Relaxed structures: Fm-3m Co2MnSn(100) on Fm-3m CaSe(100)

1 cell of Co2MnSn(100) on 1 of CaSe(100), with [01-1] along [011]; the film is strained by −0.2% and −0.2% in the plane and +0.3% along its normal. The learned potential PET-MAD placed the film on the substrate, for up to three pairs of terminations. DFT then relaxed up to 6 Å on each side of the interface, with the rest of the substrate held and the rest of the film rigid, and the same atoms of each slab alone.

The interface (7 Ca, 8 Co, 4 Mn, 7 Se and 4 Sn atoms), relaxed in r2SCAN+rVV10:
30
Lattice="4.1864 0 0 0 4.1864 0 0 0 44.8" pbc="T T F"
Se 2.094 2.092 7.217
Ca 0.001 4.185 7.329
Ca 2.094 2.093 10.182
Se 4.185 4.186 10.223
Ca 0 0 13.161
Se 2.093 2.093 13.161
Se 0 0 16.121
Ca 2.093 2.093 16.121
Ca 0 0 19.081
Se 2.093 2.093 19.081
Se 0.023 4.16 22.032
Ca 2.116 2.067 22.051
Ca 0.03 4.148 24.962
Se 2.136 2.042 25.062
Co 1.286 1.066 27.354
Co 3.098 2.903 27.354
Sn 3.332 0.85 28.946
Mn 1.157 3.02 29.02
Co 1.207 0.904 30.457
Co 3.274 2.972 30.457
Mn 3.289 0.889 31.946
Sn 1.191 2.987 31.966
Co 1.197 0.888 33.447
Co 3.291 2.981 33.447
Sn 3.291 0.888 34.935
Mn 1.197 2.981 34.935
Co 1.197 0.888 36.423
Co 3.291 2.981 36.423
Mn 3.291 0.888 37.911
Sn 1.197 2.981 37.911

The strained slab of Fm-3m Co2MnSn(100) alone (8 Co, 4 Mn and 4 Sn atoms), relaxed in r2SCAN+rVV10:
16
Lattice="4.1864 0 0 0 4.1864 0 0 0 24" pbc="T T F"
Co 1.357 0.758 6.687
Co 3.451 2.849 6.687
Sn 3.45 0.756 8.257
Mn 1.357 2.85 8.316
Co 1.357 0.756 9.771
Co 3.45 2.85 9.771
Mn 3.45 0.756 11.251
Sn 1.357 2.85 11.265
Co 1.357 0.756 12.744
Co 3.45 2.85 12.744
Sn 3.45 0.756 14.232
Mn 1.357 2.85 14.232
Co 1.357 0.756 15.72
Co 3.45 2.85 15.72
Mn 3.45 0.756 17.208
Sn 1.357 2.85 17.208

The interface (7 Ca, 8 Co, 4 Mn, 7 Se and 4 Sn atoms), relaxed in r2SCAN+rVV10:
30
Lattice="4.1864 0 0 0 4.1864 0 0 0 44.8" pbc="T T F"
Se 2.094 2.092 6.884
Ca 0.001 4.185 6.996
Ca 2.094 2.093 9.849
Se 4.185 4.186 9.89
Ca 0 0 12.828
Se 2.093 2.093 12.828
Se 0 0 15.788
Ca 2.093 2.093 15.788
Ca 0 0 18.749
Se 2.093 2.093 18.749
Se 0 0.005 21.676
Ca 2.093 2.098 21.716
Ca 0 0.006 24.567
Se 2.093 2.102 24.715
Mn 2.092 2.108 27.542
Sn 4.186 0.016 27.673
Co 2.092 0.016 29.118
Co 4.185 2.109 29.118
Mn 4.185 0.016 30.625
Sn 2.092 2.109 30.635
Co 2.092 0.016 32.119
Co 4.185 2.109 32.119
Sn 4.185 0.017 33.603
Mn 2.092 2.11 33.603
Co 2.092 0.017 35.091
Co 4.185 2.11 35.091
Mn 4.185 0.017 36.579
Sn 2.092 2.11 36.579
Co 2.092 0.017 38.067
Co 4.185 2.11 38.067

The strained slab of Fm-3m Co2MnSn(100) alone (8 Co, 4 Mn and 4 Sn atoms), relaxed in r2SCAN+rVV10:
16
Lattice="4.1864 0 0 0 4.1864 0 0 0 24" pbc="T T F"
Sn 0 0.028 6.718
Mn 2.093 2.122 6.847
Co 2.093 0.029 8.244
Co 4.185 2.122 8.244
Mn 4.186 0.029 9.756
Sn 2.092 2.122 9.786
Co 2.093 0.029 11.259
Co 4.186 2.122 11.259
Sn 4.186 0.029 12.744
Mn 2.093 2.122 12.744
Co 2.093 0.029 14.232
Co 4.186 2.122 14.232
Mn 4.186 0.029 15.72
Sn 2.093 2.122 15.72
Co 2.093 0.029 17.208
Co 4.186 2.122 17.208
